Relaxed structures from a DFT study of an O vacancy near the interface of amorphous Al2O3 on amorphous In3GaZn2O8

They can include metastable forms and reference structures, such as a clean host or a free molecule. Learned potentials proposed many of the starting structures, and made any amorphous part.

A periodic cell (Al52Ga10In30O157Zn20), relaxed in r2SCAN:
269
Lattice="11 0 0 0 11 0 0 0 26.1985" pbc="T T T"
O 0.309 10.07 0.203
O 7.553 9.535 0.323
In 8.075 3.574 0.422
Zn 3.583 0.335 0.772
In 2.331 3.682 0.824
O 5.821 3.134 0.97
In 3.772 7.702 1.039
Zn 7.467 0.426 1.145
O 9.225 5.112 1.063
In 9.405 9.081 1.124
O 3.76 5.261 1.225
O 1.387 7.761 1.159
In 0.068 6.098 1.443
O 8.912 2.138 1.675
Zn 10.836 2.236 1.737
O 3.224 9.775 1.83
O 3.215 2.03 1.91
Zn 1.284 9.687 2.004
O 5.943 0.245 2.398
O 0.87 3.792 2.386
O 9.498 7.465 2.426
O 8.848 10.547 2.586
O 0.778 0.702 2.684
Zn 8.385 5.755 2.698
In 5.242 2.203 2.78
O 6.555 6.064 2.914
Zn 4.759 5.372 3.028
O 3.981 7.248 3.125
Ga 2.263 1.521 3.485
Zn 8.814 2.817 3.517
O 0.606 6.412 3.591
In 4.263 9.488 3.62
O 0.215 9.356 3.677
Ga 10.221 10.969 3.794
O 7.065 2.139 3.911
O 4.596 3.766 4.104
O 9.361 4.573 4.053
Zn 2.438 6.97 4.192
Ga 10.255 7.667 4.16
In 7.231 10.817 4.172
O 3.629 0.481 4.258
O 6.117 9.083 4.343
In 0.533 4.375 4.431
O 10 1.63 4.564
In 6.509 7.064 4.742
O 1.805 2.612 4.898
O 8.607 7.256 5.082
O 3.02 8.669 5.189
Zn 1.256 9.379 5.367
O 9.043 10.277 5.431
O 2.276 5.591 5.502
In 6.377 2.964 5.669
O 6.823 5.039 5.748
O 10.963 7.985 5.946
Zn 4.392 0.548 6.039
O 6.469 0.596 6.018
In 3.254 3.934 6.048
In 8.912 5.079 6.144
O 10.953 4.726 6.443
O 5.321 7.068 6.445
In 9.204 1.145 6.484
Zn 1.329 1.546 6.561
O 4.576 2.436 6.552
O 8.188 3.01 6.795
Zn 0.863 6.404 6.801
O 1.336 10.603 6.804
In 9.019 8.416 6.93
In 3.923 8.322 7.152
Zn 5.906 5.523 7.417
O 10.761 1.772 7.597
O 4.36 10.368 7.593
O 2.182 2.917 7.664
O 9.17 6.462 7.704
O 1.908 7.775 7.88
In 6.468 10.816 8.032
O 4.229 4.757 8.129
O 7.298 8.866 8.054
Ga 1.011 9.465 8.19
O 8.396 0.609 8.373
In 4.009 2.631 8.679
O 10.25 9.181 8.766
O 5.945 1.757 8.887
In 7.789 2.804 8.886
In 0.42 3.09 9.018
O 6.857 4.801 9.01
Zn 8.657 5.616 9.316
O 4.425 8.135 9.299
O 9.499 3.868 9.682
Zn 2.362 7.52 9.822
O 1.839 9.707 9.828
In 3.967 10.187 9.887
O 3.233 1.146 9.962
In 6.615 8.243 9.957
In 9.322 0.107 10.142
In 4.898 5.192 10.11
O 6.087 10.303 10.228
Ga 10.216 8.071 10.323
O 10.842 1.449 10.432
O 1.866 3.758 10.357
O 8.555 7.247 10.447
Zn 1.469 0.489 10.622
O 0.604 6.952 10.631
O 4.663 3.241 10.743
Zn 5.98 1.632 10.911
O 7.972 1.681 10.863
O 3.261 6.316 11.068
O 6.07 6.532 11.171
Ga 3.012 2.74 11.534
O 9.91 9.547 11.496
In 9.317 2.94 11.792
In 1.471 5.321 11.823
O 3.743 9.568 12.013
Zn 7.92 6.369 12.136
O 2.112 1.284 12.303
In 4.521 7.524 12.28
O 10.869 4.056 12.404
O 7.994 4.509 12.57
O 6.285 8.626 12.633
O 5.306 1.258 12.683
O 2.9 4.064 12.83
Zn 5.537 10.384 12.772
O 10.022 1.409 13.284
Ga 9.936 8.97 13.27
O 8.722 7.569 13.487
Ga 0.841 1.438 13.576
In 2.464 9.483 13.638
O 0.633 8.388 13.736
O 0.954 5.664 14.037
O 3.424 7.55 13.992
Al 10.976 4.238 14.129
Ga 5.889 2.076 14.192
O 5.694 3.923 14.223
Al 7.556 4.212 14.252
Zn 3.858 4.513 14.322
O 7.697 2.417 14.482
In 7.145 8.521 14.548
O 1.316 10.961 14.573
O 0.932 2.883 14.709
O 6.346 10.456 14.661
O 9.405 9.922 14.795
Al 0.757 7.097 14.948
O 9.461 4.5 15.008
In 9.141 1.073 15.187
O 7.294 5.7 15.334
O 3.052 9.387 15.73
Al 3.64 7.635 15.833
O 5.239 1.577 15.913
O 4.044 5.763 15.878
Al 8.981 5.964 15.938
O 10.212 7.255 15.858
O 5.617 7.68 15.913
O 1.923 6.89 16.23
Al 6.141 0.069 16.273
O 2.995 3.518 16.27
Al 9.755 8.963 16.286
Al 1.804 10.53 16.262
Al 5.771 5.847 16.351
Al 1.217 2.638 16.455
O 8.071 8.471 16.601
O 10.387 2.052 16.668
Al 2.371 5.184 16.672
O 7.827 0.386 16.778
O 2.043 1.149 16.883
Al 4.53 2.873 16.933
O 0.264 9.735 16.933
O 0.637 4.293 17.044
O 5.73 4.181 17.198
Al 9.782 3.568 17.386
O 5.48 9.854 17.378
O 8.894 5.155 17.52
Al 6.524 8.279 17.453
O 8.039 2.881 17.809
O 6.62 6.409 17.933
O 3.846 7.746 17.851
Al 7.263 4.455 18.08
O 2.563 10.268 18.223
Al 7.916 1.226 18.324
Al 4.057 9.406 18.306
O 4.197 2.045 18.439
O 2.534 5.287 18.434
Al 2.535 1.152 18.697
Al 0.801 9.624 18.668
O 1.415 2.563 18.856
Al 2.667 6.958 18.906
O 6.46 0.626 19.149
Al 1.094 4.361 19.079
O 1.292 8.001 19.137
O 10.181 3.487 19.191
O 6.802 8.559 19.213
O 10.119 9.089 19.273
O 9.309 0.891 19.372
O 0.028 5.75 19.453
O 0.747 0.183 19.601
Al 10.872 1.849 19.572
Al 7.191 6.831 19.651
O 7.474 4.737 19.846
Al 5.06 1.571 19.944
Al 9.417 5.036 19.946
Al 10.641 7.439 19.904
O 8.896 6.806 20.027
O 4.491 9.371 20.115
Al 6.359 10.011 20.249
Al 9.463 10.358 20.264
O 3.318 0.913 20.385
O 3.359 6.788 20.516
O 5.877 6.405 20.801
O 1.806 4.304 20.935
O 5.859 2.856 20.981
O 7.941 10.216 21.056
Al 4.772 7.781 21.217
O 5.529 0.373 21.345
O 0.404 1.886 21.317
Al 6.123 4.662 21.254
Al 3.766 10.525 21.431
Al 0.926 0.159 21.49
O 9.81 4.643 21.639
Al 2.882 5.527 21.645
O 0.116 7.426 21.626
O 2.083 9.785 21.579
O 10.377 10.378 21.756
O 6.132 8.766 21.925
Al 1.309 3.102 22.133
O 4.344 4.668 22.247
Al 6.483 1.646 22.293
Al 1.658 8.129 22.43
Al 0.033 5.77 22.552
O 3.64 8.067 22.614
Al 7.504 9.561 22.636
O 8.114 2.324 22.695
O 7.157 4.954 22.753
O 1.811 6.274 22.841
O 2.728 2.406 23.026
Al 8.772 4.124 22.981
O 3.927 10.849 23.247
O 0.995 0.388 23.442
Al 4.126 3.391 23.449
O 0.554 4.027 23.397
O 6.956 0.071 23.5
O 8.902 8.891 23.505
Al 10.387 9.98 23.453
O 5.521 2.334 23.656
O 9.685 5.907 23.77
Al 2.631 0.823 23.882
O 0.661 8.776 23.876
Al 6.598 5.828 24.188
Al 8.546 1.559 24.269
Al 4.096 7.823 24.266
Al 5.367 10.697 24.284
Al 9.163 7.399 24.493
O 9.798 0.339 24.555
O 9.264 3.36 24.62
O 4.917 6.255 24.567
O 5.412 8.991 24.699
Al 10.979 3.815 25.037
O 7.45 7.163 24.98
O 4.004 3.499 25.256
O 2.756 8.143 25.296
Al 0.489 0.603 25.373
O 6.641 4.538 25.366
Al 5.668 2.292 25.525
O 2.297 0.688 25.565
O 7.422 1.718 25.633
O 5.025 0.653 25.708
Al 0.993 8.413 25.657
O 10.23 7.732 25.846
O 0.338 2.301 25.963
O 0.921 4.924 26.038
Al 6.421 8.309 26.008
Ga 4.979 4.876 26.14

A periodic cell (Al52Ga10In30O157Zn20, charge +2), relaxed in HSE06:
269
Lattice="11 0 0 0 11 0 0 0 26.1985" pbc="T T T"
O 0.733 10.277 0.06
In 2.501 3.454 0.253
In 8.378 3.454 0.281
O 7.277 9.162 0.366
Zn 6.779 0.055 0.747
Zn 3.474 0.333 0.651
O 9.365 5.122 0.983
In 3.229 7.181 1.065
O 1.21 7.737 1.132
O 5.93 3.028 1.241
In 9.092 8.906 1.274
O 3.702 5.081 1.383
In 0.176 5.943 1.561
O 9.176 2.293 1.75
Zn 0.044 2.457 1.659
O 3.17 9.813 1.724
O 3.15 2.05 1.902
Zn 1.256 9.77 1.95
Ga 5.409 4.617 2.104
O 1.083 3.981 2.453
O 9.431 7.345 2.511
O 5.862 10.892 2.451
O 0.749 0.775 2.613
O 8.767 10.451 2.601
Zn 8.471 5.607 2.664
O 6.574 5.872 2.703
In 5.187 1.797 2.828
O 3.932 7.374 2.942
Zn 2.975 4.287 3.147
In 4.294 9.444 3.433
Ga 2.237 1.458 3.483
Ga 10.238 0.03 3.555
Zn 8.743 2.655 3.554
O 4.768 3.694 3.638
O 0.171 9.396 3.632
O 0.597 6.458 3.672
O 7.015 1.903 3.943
O 9.331 4.446 4.087
O 3.687 0.493 4.176
Ga 10.188 7.65 4.194
Zn 2.496 7.014 4.254
O 6.067 8.893 4.335
In 7.221 10.623 4.254
In 0.458 4.371 4.471
O 9.913 1.452 4.617
In 6.355 6.851 4.625
O 1.725 2.54 4.886
O 2.552 5.18 4.854
O 8.487 7.094 5.091
O 2.968 8.697 5.137
Zn 1.179 9.379 5.359
O 8.807 10.149 5.627
In 6.337 2.831 5.666
O 6.759 4.93 5.689
O 10.807 8.062 5.93
O 6.336 0.53 6.043
Zn 4.31 0.552 6.04
In 8.859 5.008 6.132
O 5.034 6.853 6.265
O 4.449 2.521 6.446
In 3 4.047 6.428
O 0.035 4.828 6.423
In 9.164 1.022 6.54
Zn 1.201 1.538 6.555
O 8.127 2.946 6.782
O 1.175 10.606 6.812
In 8.846 8.396 6.89
In 3.882 8.3 7.09
Zn 0.315 6.577 7.155
Zn 5.8 5.458 7.35
O 10.633 1.976 7.518
O 4.281 10.328 7.565
O 9.294 6.414 7.699
O 2.116 2.781 7.791
O 1.784 7.759 7.84
O 7.11 8.726 7.974
In 6.414 10.746 8.028
O 4.114 4.707 8.15
Ga 0.915 9.46 8.204
O 8.339 0.543 8.43
In 4 2.509 8.696
O 10.165 9.115 8.755
O 5.926 1.724 8.877
In 7.754 2.773 8.878
O 6.778 4.811 8.931
In 0.325 2.995 9.144
O 4.348 8.065 9.2
Zn 8.588 5.589 9.313
O 9.401 3.835 9.723
Zn 2.262 7.517 9.797
O 1.794 9.646 9.82
In 6.521 8.161 9.897
In 3.929 10.09 9.87
O 3.261 1.04 9.962
In 4.789 5.188 10.116
In 9.231 0.105 10.236
O 6.048 10.202 10.175
Ga 10.124 8.064 10.331
O 10.852 1.308 10.366
O 1.783 3.776 10.381
O 8.465 7.221 10.42
O 0.498 6.915 10.591
Zn 1.507 0.435 10.661
O 4.582 3.229 10.712
Zn 5.915 1.619 10.924
O 7.922 1.697 10.891
O 3.183 6.339 11.05
O 5.969 6.525 11.145
O 9.824 9.523 11.514
Ga 2.941 2.821 11.572
In 1.384 5.351 11.829
In 9.167 2.987 11.905
O 3.696 9.546 12.021
Zn 7.833 6.441 12.172
O 2.08 1.351 12.298
In 4.447 7.5 12.305
O 10.815 4.016 12.402
O 7.907 4.57 12.606
O 5.321 1.23 12.704
O 6.199 8.561 12.719
O 2.89 4.164 12.827
Zn 5.489 10.346 12.827
O 10.003 1.43 13.3
Ga 9.906 8.994 13.307
O 8.677 7.616 13.512
Ga 0.822 1.471 13.589
O 0.61 8.417 13.745
In 2.446 9.475 13.673
O 0.864 5.706 13.979
O 3.39 7.555 14.026
Al 10.934 4.255 14.122
Ga 5.894 2.067 14.204
O 5.668 3.908 14.273
Al 7.514 4.242 14.296
O 7.702 2.438 14.448
Zn 3.836 4.502 14.368
In 7.109 8.523 14.597
O 1.34 10.998 14.572
O 0.919 2.925 14.718
O 6.347 10.466 14.691
O 9.425 9.969 14.825
Al 0.738 7.109 14.943
O 9.428 4.531 14.994
In 9.135 1.112 15.211
O 7.275 5.721 15.374
O 3.037 9.402 15.751
O 5.253 1.595 15.931
O 4.05 5.787 15.921
Al 8.975 5.977 15.948
O 10.197 7.276 15.859
Al 3.622 7.648 15.864
O 5.614 7.7 15.967
O 1.905 6.878 16.217
Al 6.15 0.089 16.298
O 3.006 3.545 16.273
Al 9.759 8.984 16.295
Al 1.795 10.558 16.269
Al 5.769 5.874 16.407
Al 1.204 2.669 16.463
O 8.072 8.512 16.62
O 10.377 2.103 16.685
Al 2.39 5.207 16.707
O 7.828 0.44 16.796
O 2.024 1.178 16.896
Al 4.554 2.908 16.935
O 0.274 9.746 16.953
O 0.656 4.31 17.103
O 5.748 4.209 17.246
O 5.496 9.885 17.417
Al 9.791 3.596 17.459
O 8.913 5.18 17.533
Al 6.537 8.306 17.483
O 8.056 2.921 17.869
O 3.84 7.783 17.866
O 6.645 6.429 17.981
Al 7.288 4.499 18.122
O 2.573 10.306 18.245
Al 7.936 1.261 18.346
Al 4.066 9.438 18.327
O 4.205 2.075 18.434
O 2.557 5.325 18.459
Al 2.559 1.182 18.689
Al 0.826 9.633 18.682
O 1.431 2.579 18.892
Al 2.707 6.986 18.948
Al 1.124 4.39 19.092
O 6.48 0.667 19.18
O 1.33 8.02 19.184
O 6.828 8.584 19.236
O 10.197 3.522 19.268
O 10.159 9.1 19.307
O 9.337 0.93 19.382
O 0.059 5.76 19.538
O 0.736 0.186 19.636
Al 10.897 1.876 19.596
Al 7.238 6.87 19.68
Al 5.063 1.593 19.927
O 7.52 4.763 19.902
Al 10.68 7.462 19.947
Al 9.448 5.076 20.043
O 8.935 6.839 20.071
O 4.533 9.401 20.139
Al 6.398 10.043 20.247
Al 9.542 10.403 20.271
O 3.367 0.915 20.375
O 3.455 6.826 20.536
O 1.907 4.353 20.907
O 5.95 6.448 20.856
O 5.864 2.899 20.973
O 7.996 10.26 21.026
Al 4.846 7.826 21.243
O 0.448 1.917 21.336
Al 6.17 4.718 21.294
O 5.574 0.387 21.379
Al 3.802 10.542 21.449
Al 0.959 0.186 21.494
Al 2.996 5.545 21.646
O 2.12 9.822 21.603
O 0.173 7.439 21.665
O 9.776 4.754 21.788
O 10.414 10.419 21.799
O 6.203 8.803 21.94
Al 1.406 3.14 22.073
Al 6.509 1.698 22.19
O 4.456 4.727 22.33
Al 1.728 8.149 22.415
Al 0.208 5.785 22.569
O 3.714 8.149 22.649
Al 7.615 9.553 22.576
O 8.151 2.211 22.689
O 7.149 4.854 22.838
O 1.96 6.336 22.81
O 2.846 2.443 22.868
Al 8.71 3.922 22.923
O 0.745 4.09 23.341
O 3.935 10.907 23.278
Al 4.248 3.343 23.419
O 1.056 0.436 23.479
O 8.988 8.879 23.464
Al 10.48 9.999 23.491
O 7.121 0.019 23.559
O 5.559 2.134 23.639
Al 2.675 0.962 23.808
O 0.757 8.782 23.88
O 10.34 6.023 24.116
Al 8.389 1.232 24.217
Al 5.422 0.007 24.254
Al 4.16 8.044 24.305
Al 6.637 5.602 24.404
O 9.335 3.578 24.542
Al 9.419 7.438 24.471
O 9.851 0.332 24.573
O 5.413 9.263 24.703
O 7.755 6.946 24.817
Al 10.965 4.293 24.904
O 5.335 6.795 24.904
O 4.136 3.468 25.167
Al 0.545 0.813 25.31
O 6.697 4.222 25.415
O 2.838 8.083 25.43
Al 6.562 8.125 25.389
O 2.415 1.212 25.492
Al 5.755 2.63 25.629
O 7.484 1.648 25.673
Al 0.991 8.578 25.672
O 5.157 0.78 25.849
O 0.345 2.529 25.889
O 10.157 8.17 25.871
O 1.136 5.01 26.059

A periodic cell (Al52Ga10In30O157Zn20, charge +2), relaxed in HSE06:
269
Lattice="11 0 0 0 11 0 0 0 26.1985" pbc="T T T"
O 0.326 10.087 0.2
In 8.387 3.409 0.348
O 7.394 9.251 0.317
In 2.576 3.722 0.635
Zn 3.546 0.309 0.743
Zn 6.79 0.036 0.818
O 9.235 5.113 1.007
O 1.204 7.696 1.124
In 9.302 8.998 1.103
O 5.951 3.007 1.21
Ga 5.74 4.864 1.197
In 3.254 7.415 1.151
O 3.916 5.271 1.315
In 0.078 5.947 1.428
Zn 0.091 2.386 1.634
O 9.228 2.193 1.741
O 3.219 9.648 1.746
O 3.242 2.016 1.892
Zn 1.28 9.774 1.963
O 1.064 3.978 2.256
O 9.465 7.408 2.404
O 5.796 10.985 2.466
O 0.847 0.767 2.607
O 6.517 5.813 2.57
O 8.81 10.44 2.557
Zn 8.456 5.682 2.711
In 5.253 1.95 2.871
O 3.908 7.251 3.087
Ga 10.266 0.051 3.51
Ga 2.314 1.548 3.493
Zn 4.12 5.217 3.453
Zn 8.838 2.673 3.555
O 0.598 6.48 3.592
O 0.21 9.416 3.626
In 4.281 9.477 3.554
O 7.126 1.887 3.94
O 9.422 4.467 4.016
O 4.819 3.56 4.066
Ga 10.212 7.693 4.113
O 3.636 0.453 4.233
O 6.124 8.895 4.218
In 7.262 10.653 4.223
In 0.651 4.424 4.307
Zn 2.314 7.108 4.341
O 9.994 1.445 4.614
In 6.476 6.911 4.648
O 2.68 5.268 4.837
O 1.752 2.587 4.893
O 8.562 7.134 5.001
O 2.945 8.742 5.17
Zn 1.155 9.48 5.387
In 6.302 2.9 5.592
O 8.841 10.154 5.612
O 6.871 5.009 5.651
O 10.861 8.061 5.877
O 6.354 0.486 6.021
Zn 4.338 0.53 6.068
In 8.983 4.932 6.079
O 5.091 6.882 6.222
In 3.041 3.948 6.318
O 0.147 4.854 6.273
In 9.156 1.035 6.519
Zn 1.147 1.596 6.551
O 4.491 2.444 6.557
O 8.087 2.944 6.742
In 8.923 8.388 6.87
O 1.123 10.659 6.863
Zn 0.38 6.563 7.088
In 3.89 8.254 7.105
Zn 5.841 5.459 7.304
O 10.571 2.127 7.456
O 9.358 6.369 7.636
O 4.316 10.274 7.576
O 2.115 2.796 7.792
O 1.805 7.758 7.839
O 7.165 8.7 7.923
In 6.458 10.73 8.017
O 4.142 4.711 8.079
Ga 0.933 9.46 8.222
O 8.375 0.549 8.437
In 4.013 2.499 8.69
O 10.189 9.066 8.74
O 5.957 1.702 8.922
In 7.764 2.777 8.858
O 6.802 4.821 8.897
In 0.33 2.992 9.143
O 4.393 7.994 9.186
Zn 8.621 5.582 9.262
O 9.4 3.829 9.751
Zn 2.235 7.505 9.816
In 6.55 8.101 9.83
O 1.834 9.612 9.827
O 3.313 1 9.94
In 3.978 10.05 9.85
In 4.756 5.223 10.043
O 6.098 10.13 10.154
In 9.223 0.129 10.28
O 10.902 1.25 10.287
Ga 10.119 8.059 10.335
O 1.735 3.8 10.413
O 8.476 7.189 10.405
Zn 1.567 0.428 10.642
O 0.487 6.915 10.636
O 4.557 3.262 10.693
Zn 5.907 1.66 10.928
O 7.935 1.716 10.927
O 3.168 6.332 11.047
O 5.977 6.496 11.126
O 9.816 9.515 11.519
Ga 2.927 2.869 11.572
In 1.35 5.362 11.879
In 9.149 3.018 11.953
O 3.732 9.513 12.001
Zn 7.819 6.46 12.179
O 2.094 1.377 12.274
In 4.469 7.46 12.297
O 10.78 4.034 12.508
O 5.349 1.193 12.69
O 7.939 4.609 12.716
O 2.877 4.188 12.839
O 6.216 8.512 12.752
Zn 5.52 10.305 12.789
O 10.024 1.413 13.299
Ga 9.921 8.978 13.314
O 8.693 7.603 13.529
Ga 0.848 1.462 13.582
In 2.469 9.434 13.647
O 0.618 8.394 13.757
O 0.872 5.691 14.044
O 3.402 7.526 14.013
Ga 5.906 1.985 14.216
Al 10.966 4.231 14.235
O 5.622 3.835 14.28
Al 7.398 4.207 14.329
Zn 3.799 4.449 14.405
O 7.711 2.43 14.457
O 1.375 10.969 14.529
In 7.136 8.537 14.614
O 0.97 2.883 14.742
O 6.36 10.479 14.687
O 9.422 9.949 14.835
Al 0.744 7.11 14.982
In 9.169 1.099 15.215
O 9.559 4.44 15.311
O 7.301 5.649 15.438
O 3.084 9.389 15.725
O 4.058 5.782 15.918
O 10.205 7.27 15.896
Al 3.642 7.637 15.852
O 5.271 1.571 15.952
O 5.637 7.683 15.965
Al 8.979 5.986 16.05
O 1.931 6.898 16.238
Al 1.838 10.542 16.226
Al 6.17 0.07 16.312
O 3.038 3.54 16.271
Al 9.77 8.981 16.317
Al 5.76 5.868 16.438
Al 1.255 2.646 16.502
O 8.083 8.478 16.638
O 10.425 2.061 16.695
Al 2.404 5.211 16.708
O 7.852 0.42 16.79
O 2.095 1.147 16.858
Al 4.566 2.888 16.945
O 0.317 9.733 16.906
O 0.707 4.331 17.051
Al 9.802 3.645 17.277
O 5.735 4.203 17.263
O 5.522 9.865 17.427
Al 6.541 8.283 17.502
O 8.917 5.234 17.666
O 8.062 2.942 17.776
O 3.871 7.759 17.885
O 6.619 6.427 18.002
Al 7.272 4.488 18.137
O 2.61 10.283 18.229
Al 7.943 1.294 18.312
Al 4.089 9.414 18.333
O 4.211 2.068 18.445
O 2.579 5.315 18.461
Al 0.854 9.624 18.632
Al 2.57 1.154 18.671
O 1.456 2.578 18.791
Al 1.119 4.382 19.044
Al 2.719 6.971 18.965
O 10.234 3.523 19.129
O 6.484 0.708 19.159
O 1.348 8.027 19.177
O 10.156 9.1 19.217
O 9.34 0.927 19.334
O 6.81 8.573 19.261
O 0.772 0.195 19.539
Al 10.899 1.88 19.488
O 0.088 5.776 19.482
Al 7.223 6.852 19.708
Al 5.064 1.627 19.947
O 7.476 4.764 19.908
Al 9.451 5.064 19.874
Al 10.674 7.465 19.897
O 8.935 6.835 20.024
O 4.536 9.414 20.151
Al 6.385 10.078 20.222
Al 9.509 10.385 20.195
O 3.341 0.942 20.386
O 3.446 6.813 20.572
O 1.92 4.323 20.912
O 5.954 6.453 20.93
O 5.822 2.938 21.017
O 7.981 10.264 20.991
O 0.466 1.897 21.24
Al 6.187 4.715 21.349
Al 4.835 7.835 21.286
Al 0.965 0.172 21.394
O 5.578 0.439 21.363
Al 3.804 10.571 21.432
O 9.805 4.665 21.588
O 0.141 7.458 21.618
O 2.128 9.814 21.582
Al 2.962 5.537 21.692
O 10.42 10.396 21.69
Al 1.387 3.097 22.047
O 6.164 8.851 21.996
Al 6.518 1.752 22.24
Al 0.109 5.745 22.446
Al 1.686 8.134 22.395
O 4.391 4.734 22.47
Al 7.585 9.643 22.572
O 8.136 2.381 22.67
O 3.672 8.101 22.686
O 1.845 6.305 22.81
O 7.132 4.897 22.937
O 2.75 2.402 23.004
Al 8.835 4.164 22.98
O 3.943 10.921 23.241
O 0.628 4.029 23.287
O 0.965 0.391 23.413
O 8.968 8.947 23.43
Al 10.466 10.045 23.395
O 7.105 0.152 23.506
Al 4.133 3.341 23.539
O 5.519 2.204 23.698
O 9.856 5.877 23.729
Al 2.592 0.827 23.832
O 0.712 8.792 23.861
Al 5.423 0.044 24.226
Al 8.484 1.469 24.188
Al 9.332 7.411 24.305
Al 4.119 8.117 24.34
Al 6.563 5.737 24.403
O 9.804 0.34 24.539
O 9.353 3.384 24.582
O 5.386 9.329 24.725
O 7.667 7.071 24.752
Al 0.093 3.844 24.925
O 5.273 6.888 25.012
Al 0.489 0.612 25.35
O 4.053 3.374 25.317
O 2.781 8.15 25.44
Al 6.552 8.235 25.411
O 2.32 0.617 25.512
O 7.444 1.778 25.612
Al 5.693 2.51 25.641
Al 0.92 8.462 25.64
O 6.571 4.541 25.681
O 10.187 7.823 25.77
O 5.176 0.739 25.863
O 0.439 2.33 25.856
O 1.045 4.927 25.955
